Relaxed structures from a DFT study of Li on Zn's site next to S on O's site in ZnO (P63mc)

They can include metastable forms, forms that only their symmetry keeps from distorting, and reference structures, such as a clean host or a free molecule. Many lattices were held, and may come from another functional. Learned potentials proposed many of the starting structures, and made any amorphous part.

A supercell with the defect (1 Li, 69 O, 1 S and 69 Zn atoms, charge -1), relaxed in r2SCAN:
140
Lattice="0 11.2078 -5.2115 8.0885 -8.4059 -5.2115 -8.0885 -8.4059 -5.2115" pbc="T T T"
O 0 -9.364 -13.642
O 0 -3.798 -13.572
Zn 0 -1.912 -13.134
Zn 0 -7.486 -13.02
Zn -1.617 -4.684 -13.031
Zn 1.618 -4.683 -13.031
Zn -3.26 -1.882 -13.016
Zn 3.26 -1.881 -13.016
O 0 -1.866 -11.101
O -4.838 0.895 -11.055
O 4.837 0.894 -11.055
S 0.001 -13.218 -11.015
O -1.666 -10.216 -11.042
O 1.667 -10.215 -11.042
O -3.256 -7.451 -11.047
O 0 -7.486 -11.038
O 3.257 -7.451 -11.047
O -1.63 -4.69 -11.037
O 1.63 -4.69 -11.037
O -3.243 -1.889 -11.041
O 3.243 -1.889 -11.041
O -1.623 0.947 -11.034
O 1.622 0.946 -11.034
Zn 0 -3.733 -10.483
Zn -1.611 -0.944 -10.47
Zn 1.611 -0.944 -10.469
Zn -1.77 -12.059 -10.352
Zn 1.77 -12.058 -10.353
Zn 0 -9.364 -10.424
Zn -1.62 -6.552 -10.422
Zn 1.62 -6.552 -10.423
Zn -3.239 -3.756 -10.423
Zn 3.239 -3.756 -10.423
Zn -4.852 -0.954 -10.412
Zn 4.852 -0.954 -10.412
Zn -6.459 1.825 -10.416
Zn 6.457 1.826 -10.416
Zn -3.255 1.881 -10.439
Zn 0 1.874 -10.429
Zn 3.254 1.881 -10.44
Li 0.001 -15.36 -10.264
O -6.44 -3.717 -8.531
O 0 -3.739 -8.484
O 6.441 -3.718 -8.53
O -1.617 -0.947 -8.481
O 1.618 -0.947 -8.481
O -3.242 1.863 -8.463
O 0 1.865 -8.452
O 3.242 1.863 -8.463
O -1.618 4.676 -8.46
O 1.618 4.676 -8.46
O 4.855 4.67 -8.45
O -1.66 -12.111 -8.379
O 1.66 -12.111 -8.379
O -3.252 -9.322 -8.434
O 0 -9.339 -8.441
O 3.252 -9.322 -8.434
O -4.884 -6.53 -8.447
O -1.627 -6.548 -8.441
O 1.627 -6.548 -8.441
O 4.884 -6.53 -8.447
O -3.239 -3.744 -8.447
O 3.239 -3.744 -8.446
O -4.849 -0.944 -8.438
O 4.85 -0.945 -8.438
O -6.466 1.835 -8.431
O 6.466 1.835 -8.431
O -4.854 4.671 -8.45
Zn 0 -1.875 -7.853
Zn -1.628 0.917 -7.863
Zn 1.628 0.917 -7.863
Zn -3.243 3.732 -7.852
Zn 3.243 3.732 -7.852
Zn -4.868 -10.268 -7.815
Zn 4.868 -10.268 -7.815
Zn -1.628 -10.244 -7.796
Zn 1.627 -10.244 -7.796
Zn 0 -7.468 -7.824
Zn -3.266 -7.449 -7.808
Zn 3.266 -7.449 -7.808
Zn -4.872 -4.664 -7.811
Zn -1.611 -4.67 -7.845
Zn 1.612 -4.671 -7.845
Zn 4.872 -4.663 -7.81
Zn -6.465 -1.89 -7.807
Zn -3.227 -1.877 -7.826
Zn 3.228 -1.877 -7.826
Zn 6.466 -1.89 -7.806
Zn -4.845 0.924 -7.81
Zn 4.845 0.923 -7.81
Zn 0 3.738 -7.848
Zn -1.61 6.547 -7.837
Zn 1.61 6.547 -7.837
O -1.591 -4.672 -5.864
O 1.591 -4.672 -5.864
O 0 -1.859 -5.871
O -1.631 0.924 -5.89
O 1.631 0.924 -5.891
O -3.241 3.728 -5.875
O 0 3.735 -5.87
O 3.241 3.727 -5.875
O -1.616 6.545 -5.864
O 1.616 6.546 -5.864
O -6.436 -7.567 -5.837
O 6.436 -7.567 -5.837
O -3.247 -7.458 -5.834
O 0 -7.469 -5.843
O 3.247 -7.458 -5.834
O -4.775 -4.661 -5.841
O 4.775 -4.661 -5.84
O -3.215 -1.86 -5.847
O 3.215 -1.86 -5.847
O -0.001 9.303 -5.832
Zn 0 1.843 -5.3
Zn -1.633 4.674 -5.282
Zn 1.633 4.675 -5.282
Zn -4.925 -6.538 -5.227
Zn -1.627 -6.535 -5.231
Zn 1.627 -6.535 -5.231
Zn 4.925 -6.539 -5.228
Zn -3.182 -3.726 -5.216
Zn 0 -3.718 -5.229
Zn 3.181 -3.726 -5.216
Zn -4.806 -0.898 -5.197
Zn -1.603 -0.921 -5.211
Zn 1.603 -0.921 -5.211
Zn 4.806 -0.898 -5.197
Zn -3.21 1.878 -5.207
Zn 3.21 1.878 -5.208
Zn 0 7.451 -5.197
O 0 1.824 -3.35
O 0 -3.725 -3.254
O -3.225 -3.729 -3.241
O 3.225 -3.729 -3.241
O -1.61 -0.932 -3.245
O 1.61 -0.932 -3.245
Zn 0.001 3.726 -2.814
Zn 0 -1.86 -2.595
Zn -1.574 0.945 -2.553
Zn 1.575 0.945 -2.553
